Relaxed surfaces of TcLa15O16Se4S8 (Pmm2)

Miller indices refer to the conventional cell with roughly a = 8.5 Å, b = 8.2 Å, c = 13.0 Å. A slab's termination, or an adsorbate's site, needn't be the most stable one. Unless it was free, the lattice is the bulk crystal's, which may come from another functional.

A (001) slab (30 La, 32 O, 16 S, 8 Se and 2 Tc atoms), relaxed in r2SCAN with the first 28 atoms held:
88
Lattice="11.7551 0 0 -0.5368 11.7428 0 0 0 28.118" pbc="T T F"
La 7.286 1.475 11.68
La 10.078 4.397 11.68
La 1.141 7.346 11.68
La 3.932 10.268 11.68
La 1.398 1.464 11.854
La 4.211 4.408 11.854
La 7.007 7.335 11.854
La 9.82 10.279 11.854
S 5.097 0.746 13.816
S 9.462 2.191 13.834
S 7.902 3.681 13.834
S 0.513 5.125 13.816
S 10.706 6.617 13.816
S 3.316 8.062 13.834
S 1.756 9.552 13.834
S 6.122 10.997 13.816
Se 0 0 14.361
Se 2.805 2.936 14.356
Se 5.609 5.871 14.361
Se 8.414 8.807 14.356
La 2.911 0.064 15.935
La -0.069 2.911 15.935
La 5.678 2.96 15.935
La 2.698 5.807 15.935
La 8.52 5.936 15.935
La 5.54 8.782 15.935
La 11.287 8.832 15.935
La 8.307 11.679 15.935
Se 1.403 1.469 7.957
Se 4.206 4.402 7.957
Se 7.012 7.34 7.957
Se 9.815 10.274 7.957
La 10.373 1.32 9.402
La 4.188 1.614 9.413
La 1.421 4.257 9.413
La 6.991 4.551 9.402
La 4.227 7.192 9.402
La 9.797 7.486 9.413
La 7.03 10.129 9.413
La 0.845 10.422 9.402
O 5.878 0 10.207
O 8.682 2.936 10.202
O -0.268 5.871 10.207
O 2.536 8.807 10.202
O 2.916 0.016 10.686
O -0.117 2.913 10.686
O 5.726 2.958 10.686
O 2.694 5.855 10.686
O 8.525 5.888 10.686
O 5.492 8.785 10.686
O 11.335 8.83 10.686
O 8.303 11.727 10.686
O 0 0 10.752
O 2.805 2.936 10.759
O 5.609 5.871 10.752
O 8.414 8.807 10.759
O 7.278 1.466 16.693
O 10.086 4.405 16.693
O 1.132 7.338 16.693
O 3.94 10.277 16.693
O 10.32 1.371 17.177
O 4.234 1.57 17.198
O 1.375 4.302 17.198
O 7.045 4.5 17.177
O 4.174 7.243 17.177
O 9.844 7.441 17.198
O 6.984 10.173 17.198
O 0.899 10.371 17.177
O 1.379 1.443 17.339
O 4.23 4.428 17.339
O 6.988 7.315 17.339
O 9.84 10.3 17.339
Tc 0 0 17.538
Tc 5.609 5.871 17.538
La 5.878 0 18.284
La 8.682 2.936 18.329
La -0.268 5.871 18.284
La 2.536 8.807 18.329
La 2.805 2.936 18.409
La 8.414 8.807 18.409
S 8.029 0.73 20.063
S 6.508 2.183 20.063
S 10.856 3.689 20.063
S 9.335 5.142 20.063
S 1.883 6.601 20.063
S 0.362 8.054 20.063
S 4.71 9.56 20.063
S 3.189 11.013 20.063

A (101) slab (60 La, 64 O, 32 S, 16 Se and 4 Tc atoms, net moment 2 μB), relaxed in r2SCAN with the first 80 atoms held:
176
Lattice="16.2402 0 0 -8.1201 15.5248 0 0 0 29.8739" pbc="T T F"
O 0 1.851 12.144
O 8.12 1.851 12.144
O 4.06 1.879 12.162
O 12.18 1.879 12.162
O -1.985 9.906 12.336
O 1.985 9.906 12.336
O 6.135 9.906 12.336
O 10.105 9.906 12.336
Tc 0 10.224 12.544
Tc 8.12 10.224 12.544
La 2.02 2.944 12.859
La 6.1 2.944 12.859
La 10.14 2.944 12.859
La 14.22 2.944 12.859
La -4.06 10.923 13.001
La 4.06 10.923 13.001
S 0 5.337 13.136
S 4.06 5.323 13.125
S 8.12 5.337 13.136
S 12.18 5.323 13.125
La -2.057 7.703 13.357
La 2.057 7.703 13.357
La 6.063 7.703 13.357
La 10.177 7.703 13.357
La -4.06 15.349 13.497
La 0 15.315 13.479
La 4.06 15.349 13.497
La 8.12 15.315 13.479
O 0 8.837 14.049
O 8.12 8.837 14.049
O -4.06 8.794 14.102
O 4.06 8.794 14.102
O 2.021 0.965 14.151
O 6.099 0.965 14.151
O 10.141 0.965 14.151
O 14.219 0.965 14.151
Se -6.066 12.912 14.302
Se -2.054 12.912 14.302
Se 2.054 12.912 14.302
Se 6.066 12.912 14.302
S 4.06 4.141 14.933
S 12.18 4.141 14.933
S 0 4.156 14.941
S 8.12 4.156 14.941
O -2.005 7.335 15.732
O 2.005 7.335 15.732
O 6.115 7.335 15.732
O 10.126 7.335 15.732
O 0 15.323 15.88
O 8.12 15.323 15.88
O -4.06 15.361 15.905
O 4.06 15.361 15.905
La 2.024 0.763 16.511
La 6.096 0.763 16.511
La 10.144 0.763 16.511
La 14.216 0.763 16.511
La -4.06 8.465 16.471
La 0 8.472 16.476
La 4.06 8.465 16.471
La 8.12 8.472 16.476
S -2.046 10.75 16.669
S 2.046 10.75 16.669
S 6.074 10.75 16.669
S 10.166 10.75 16.669
La 0 13.12 16.833
La 8.12 13.12 16.833
La -4.06 13.15 16.858
La 4.06 13.15 16.858
La -2.057 5.306 17.021
La 2.057 5.306 17.021
La 6.063 5.306 17.021
La 10.177 5.306 17.021
O -6.099 14.206 17.641
O -2.021 14.206 17.641
O 2.021 14.206 17.641
O 6.099 14.206 17.641
O 4.06 6.426 17.721
O 12.18 6.426 17.721
O 0 6.395 17.783
O 8.12 6.395 17.783
S -4.102 10.153 7.732
S 0.075 7.915 8.648
O 0.004 4.247 8.718
O 4.077 4.254 8.748
O 12.168 4.301 8.745
O 8.128 4.294 8.799
O 2.094 12.042 8.902
O -1.826 12.137 8.92
O 6.08 12.092 8.935
O -6.269 12.168 8.999
La -4.071 12.901 9.03
S -2.011 15.466 9.029
La 2.028 5.198 9.247
S -6.079 15.514 9.242
La -2.034 5.217 9.281
S 2.034 15.498 9.293
S 6.065 15.505 9.316
La 6.09 5.187 9.408
La 10.176 5.247 9.402
La 0.08 13.107 9.523
La 4.092 13.159 9.503
La 8.118 13.2 9.646
La 0.001 2.088 9.785
La 4.011 2.084 9.832
La 8.165 2.119 9.818
La 12.194 2.106 9.809
La -2.142 10.018 9.761
La 10.275 10.041 9.84
La 2.061 10.015 9.921
La 6.083 10.056 9.953
Se 4.048 7.509 10.363
Se 8.105 7.536 10.393
O 6.096 3.19 10.492
O 2.035 3.259 10.483
O 10.152 3.258 10.506
O 14.209 3.269 10.48
Se 12.226 7.391 10.644
O 0.043 10.975 10.679
O 4.074 11.042 10.652
O 8.08 11.034 10.717
O -4.031 11.192 10.696
Se 0.047 7.175 10.786
S -2.086 14.678 11.009
S -6.038 13.726 12.091
S 2.072 13.7 12.063
S 6.028 13.727 12.059
Se 0.001 2.882 17.634
Se 4.055 2.928 17.683
Se 8.115 2.903 17.699
Se 12.183 2.893 17.751
S -2.013 9.529 18.431
S 2.021 9.027 18.91
S 6.043 9.055 19.049
S 10.233 9.052 19.084
O 0 12.729 19.197
O -4.069 12.8 19.235
O 4.082 12.832 19.226
O 8.113 12.83 19.218
O -1.926 5.121 19.315
O 1.914 5.178 19.323
O 6.13 5.129 19.424
O 10.115 5.118 19.416
Tc 8.132 5.386 19.605
Tc -0.113 5.967 19.822
S 4.033 0.759 19.857
S 8.115 0.693 19.966
La -6.11 13.947 19.997
La -2.017 13.853 20.026
La 2.022 13.872 20.001
La 6.109 13.962 19.984
La 4.063 6.14 20.055
La 12.17 6.11 20.081
La 14.134 2.917 20.296
La 2.007 3.056 20.282
La 10.255 2.906 20.409
La 6.014 2.978 20.429
S 12.183 0.588 20.495
S -0.004 0.727 20.518
La 0.018 10.785 20.48
La 8.115 10.835 20.49
La -4.13 10.877 20.527
La 4.126 10.862 20.464
Se 1.605 7.821 20.839
O -0.018 4.473 20.888
O 8.126 3.929 20.956
O 3.998 3.989 20.987
O 12.229 3.975 21.003
Se -1.537 7.622 20.95
O -2.021 11.696 21.031
O 2.054 11.73 21.017
O -6.136 11.863 21.048
O 6.11 11.889 21.046
Se 5.994 8.296 21.223
Se 10.281 8.288 21.257
S -4.06 15.341 21.75
S 0.054 15.197 21.819

A (102) slab (60 La, 64 O, 32 S, 16 Se and 4 Tc atoms), relaxed in r2SCAN with the first 78 atoms held:
176
Lattice="16.2402 0 0 0 21.3953 0 0 0 24.9563" pbc="T T F"
O 0 9.984 10.661
O 4.06 10.011 10.697
O 8.12 9.984 10.661
O 12.18 10.011 10.697
O 1.985 20.695 10.679
O 6.135 20.695 10.679
O 10.105 20.695 10.679
O 14.255 20.695 10.679
La 0 7.589 10.829
La 8.12 7.589 10.829
La 4.06 7.609 10.861
La 12.18 7.609 10.861
La 2.057 18.278 10.909
La 6.063 18.278 10.909
La 10.177 18.278 10.909
La 14.183 18.278 10.909
Tc 0 20.926 10.981
Tc 8.12 20.926 10.981
S 2.046 3.683 11.204
S 6.074 3.683 11.204
S 10.166 3.683 11.204
S 14.195 3.683 11.204
S 0 14.406 11.225
S 4.06 14.394 11.212
S 8.12 14.406 11.225
S 12.18 14.394 11.212
La 4.06 0.037 11.644
La 12.18 0.037 11.644
La 2.024 10.684 11.577
La 6.096 10.684 11.577
La 10.144 10.684 11.577
La 14.216 10.684 11.577
O 0 19.117 11.94
O 8.12 19.117 11.94
O 2.021 8.345 11.951
O 6.099 8.345 11.951
O 10.141 8.345 11.951
O 14.219 8.345 11.951
O 4.06 19.059 11.975
O 12.18 19.059 11.975
O 0 6.408 12.981
O 4.06 6.429 13.008
O 8.12 6.408 12.981
O 12.18 6.429 13.008
O 2.005 17.141 13.027
O 6.115 17.141 13.027
O 10.126 17.141 13.027
O 14.235 17.141 13.027
Se 2.054 1.481 13.533
Se 6.066 1.481 13.533
Se 10.174 1.481 13.533
Se 14.187 1.481 13.533
La 0 4.021 13.556
La 4.06 4.047 13.584
La 8.12 4.021 13.556
La 12.18 4.047 13.584
Se 0 12.206 13.569
Se 4.06 12.203 13.565
Se 8.12 12.206 13.569
Se 12.18 12.203 13.565
La 2.057 14.799 13.568
La 6.063 14.799 13.568
La 10.177 14.799 13.568
La 14.183 14.799 13.568
La 2.02 7.201 14.019
La 6.1 7.201 14.019
La 10.14 7.201 14.019
La 14.22 7.201 14.019
La 0 17.966 14.107
La 4.06 17.961 14.1
La 8.12 17.966 14.107
La 12.18 17.961 14.1
O 2.021 4.905 14.579
O 6.099 4.905 14.579
O 10.141 4.905 14.579
O 14.219 4.905 14.579
O 4.06 15.622 14.601
O 12.18 15.622 14.601
O 2.024 2.381 8.023
O 6.096 2.381 8.023
O 10.144 2.381 8.023
O 14.216 2.381 8.023
O 0 13.102 7.976
O 4.06 13.101 7.981
O 8.12 13.102 7.976
O 12.18 13.101 7.981
Se 2.037 8.435 8.42
Se 6.083 8.435 8.42
Se 10.157 8.435 8.42
Se 14.203 8.435 8.42
Se 4.06 19.114 8.449
Se 12.18 19.114 8.449
La 2.07 0.054 8.48
La 6.05 0.054 8.48
La 10.191 0.054 8.48
La 14.17 0.054 8.48
La 0 10.721 8.473
La 4.06 10.729 8.487
La 8.12 10.721 8.473
La 12.18 10.729 8.487
Se 0 19.137 8.485
Se 8.12 19.137 8.485
La 2.027 13.886 8.813
La 6.093 13.886 8.813
La 10.147 13.886 8.813
La 14.213 13.886 8.813
La 0 3.172 8.922
La 4.06 3.212 8.86
La 8.12 3.172 8.922
La 12.18 3.212 8.86
O 0 0.942 9.532
O 8.12 0.942 9.532
O 4.06 0.992 9.507
O 12.18 0.992 9.507
O 2.027 11.702 9.486
O 6.093 11.702 9.486
O 10.147 11.702 9.486
O 14.213 11.702 9.486
S 2.038 5.374 9.87
S 6.082 5.374 9.87
S 10.158 5.374 9.87
S 14.202 5.374 9.87
S 0 16.087 9.897
S 4.06 16.082 9.881
S 8.12 16.087 9.897
S 12.18 16.082 9.881
O 0 15.491 14.629
O 8.12 15.491 14.629
S 4.06 9.301 15.143
S 12.18 9.301 15.143
S 2.061 19.969 15.247
S 6.059 19.969 15.247
S 10.181 19.969 15.247
S 14.179 19.969 15.247
S 0 9.001 15.617
S 8.12 9.001 15.617
O 0 3.334 15.865
O 8.12 3.334 15.865
O 2.01 13.938 15.914
O 6.11 13.938 15.914
O 10.13 13.938 15.914
O 14.23 13.938 15.914
La 0 0.928 15.958
La 8.12 0.928 15.958
La 4.06 0.968 16.012
La 12.18 0.968 16.012
O 4.06 3.404 15.951
O 12.18 3.404 15.951
Tc 0 14.013 16.002
Tc 8.12 14.013 16.002
La 2.102 11.497 16.053
La 6.018 11.497 16.053
La 10.222 11.497 16.053
La 14.138 11.497 16.053
S 4.06 7.564 16.368
S 12.18 7.564 16.368
S 2.021 18.15 16.352
S 6.099 18.15 16.352
S 10.141 18.15 16.352
S 14.219 18.15 16.352
S 0 7.056 16.469
S 8.12 7.056 16.469
La 2.004 4.009 16.666
La 6.117 4.009 16.666
La 10.124 4.009 16.666
La 14.237 4.009 16.666
La 4.06 14.644 16.668
La 12.18 14.644 16.668
O 0 12.235 16.914
O 8.12 12.235 16.914
O 2.014 1.732 16.976
O 6.107 1.732 16.976
O 10.134 1.732 16.976
O 14.227 1.732 16.976
O 4.06 12.314 17.008
O 12.18 12.314 17.008

A (011) slab (60 La, 64 O, 32 S, 16 Se and 4 Tc atoms), relaxed in r2SCAN with the first 62 atoms held:
176
Lattice="16.9995 0 0 8.4998 15.3202 0 0 0 29.0062" pbc="T T F"
O 8.5 6.702 11.987
O 17 6.702 11.987
O 10.519 14.38 11.998
O 14.98 14.38 11.998
O 19.019 14.38 11.998
O 23.48 14.38 11.998
Se 8.5 3.157 12.137
Se 17 3.157 12.137
Tc 8.5 14.665 12.176
Tc 17 14.665 12.176
La 12.75 15.247 12.54
La 21.249 15.247 12.54
La 10.56 12.162 13.038
La 14.939 12.162 13.038
La 19.06 12.162 13.038
La 23.439 12.162 13.038
O 12.75 13.031 13.52
O 21.249 13.031 13.52
S 5.33 9.305 13.614
S 11.67 9.305 13.614
S 13.83 9.305 13.614
S 20.169 9.305 13.614
O 6.414 5.607 13.708
O 10.585 5.607 13.708
O 14.914 5.607 13.708
O 19.085 5.607 13.708
O 8.5 13.29 13.658
O 17 13.29 13.658
Se 8.5 9.762 13.9
Se 17 9.762 13.9
La 4.25 6.412 14.211
La 12.75 6.412 14.211
La 8.5 6.562 14.301
La 17 6.562 14.301
La 2.004 3.391 14.706
La 6.496 3.391 14.706
La 10.504 3.391 14.706
La 14.995 3.391 14.706
O 4.25 4.233 15.232
O 12.75 4.233 15.232
S 3.164 0.549 15.341
S 5.336 0.549 15.341
S 11.664 0.549 15.341
S 13.835 0.549 15.341
O 8.5 4.511 15.406
O 17 4.511 15.406
O 10.587 12.221 15.437
O 14.912 12.221 15.437
O 19.087 12.221 15.437
O 23.412 12.221 15.437
Se 8.5 0.98 15.62
Se 17 0.98 15.62
La 12.75 13.087 15.978
La 21.249 13.087 15.978
La 8.5 13.22 16.062
La 17 13.22 16.062
La 6.439 10.039 16.435
La 10.56 10.039 16.435
La 14.939 10.039 16.435
La 19.06 10.039 16.435
O 12.75 10.853 17.005
O 21.249 10.853 17.005
La 6.45 7.499 8.042
La 10.55 7.499 8.042
La 14.949 7.499 8.042
La 19.05 7.499 8.042
O 12.75 8.17 8.372
O 21.249 8.17 8.372
O 8.5 8.516 8.357
O 17 8.516 8.357
S 3.181 4.756 8.46
S 5.319 4.756 8.46
S 11.681 4.756 8.46
S 13.819 4.756 8.46
O 2.065 1.126 8.669
O 6.435 1.126 8.669
O 10.565 1.126 8.669
O 14.934 1.126 8.669
Se 8.5 5.217 8.681
Se 17 5.217 8.681
La 4.25 2.01 9.108
La 12.75 2.01 9.108
La 8.5 2.115 9.242
La 17 2.115 9.242
La 10.578 14.313 9.653
La 14.922 14.313 9.653
La 19.078 14.313 9.653
La 23.421 14.313 9.653
O 12.75 15.104 10.105
O 21.249 15.104 10.105
S 11.68 11.476 10.155
S 13.819 11.476 10.155
S 20.18 11.476 10.155
S 22.319 11.476 10.155
O 8.5 0.023 10.257
O 17 0.023 10.257
O 6.434 7.782 10.256
O 10.565 7.782 10.256
O 14.934 7.782 10.256
O 19.065 7.782 10.256
Se 8.5 12.012 10.406
Se 17 12.012 10.406
La 12.75 8.644 10.752
La 21.249 8.644 10.752
La 8.5 8.788 10.775
La 17 8.788 10.775
La 6.487 5.548 11.334
La 10.513 5.548 11.334
La 14.987 5.548 11.334
La 19.012 5.548 11.334
S 3.174 2.681 11.811
S 5.325 2.681 11.811
S 11.674 2.681 11.811
S 13.825 2.681 11.811
O 4.25 6.433 11.787
O 12.75 6.433 11.787
S 5.321 7.165 17.042
S 11.679 7.165 17.042
S 13.821 7.165 17.042
S 20.178 7.165 17.042
O 2.087 3.432 17.103
O 6.413 3.432 17.103
O 10.587 3.432 17.103
O 14.912 3.432 17.103
O 8.5 11.051 17.133
O 17 11.051 17.133
Se 8.5 7.633 17.32
Se 17 7.633 17.32
La 4.25 4.255 17.63
La 12.75 4.255 17.63
La 8.5 4.399 17.733
La 17 4.399 17.733
La 1.99 1.173 18.267
La 6.51 1.173 18.267
La 10.49 1.173 18.267
La 15.01 1.173 18.267
O 4.25 2.084 18.733
O 12.75 2.084 18.733
S 11.671 13.655 18.725
S 13.828 13.655 18.725
S 20.171 13.655 18.725
S 22.328 13.655 18.725
O 8.5 2.388 18.888
O 17 2.388 18.888
O 6.471 10.049 18.875
O 10.528 10.049 18.875
O 14.971 10.049 18.875
O 19.028 10.049 18.875
Se 8.5 14.257 18.905
Se 17 14.257 18.905
Tc 8.5 10.272 19.021
Tc 17 10.272 19.021
La 12.75 10.914 19.333
La 21.249 10.914 19.333
La 6.427 7.833 19.902
La 10.572 7.833 19.902
La 14.927 7.833 19.902
La 19.072 7.833 19.902
O 12.75 8.724 20.248
O 21.249 8.724 20.248
S 3.174 5.057 20.412
S 5.325 5.057 20.412
S 11.674 5.057 20.412
S 13.825 5.057 20.412
O 8.5 8.922 20.463
O 17 8.922 20.463
O 2.089 1.652 20.681
O 6.411 1.652 20.681
O 10.589 1.652 20.681
O 14.911 1.652 20.681
Se 8.5 5.511 20.688
Se 17 5.511 20.688
La 4.25 2.358 20.944
La 12.75 2.358 20.944
La 8.5 2.445 21.087
La 17 2.445 21.087
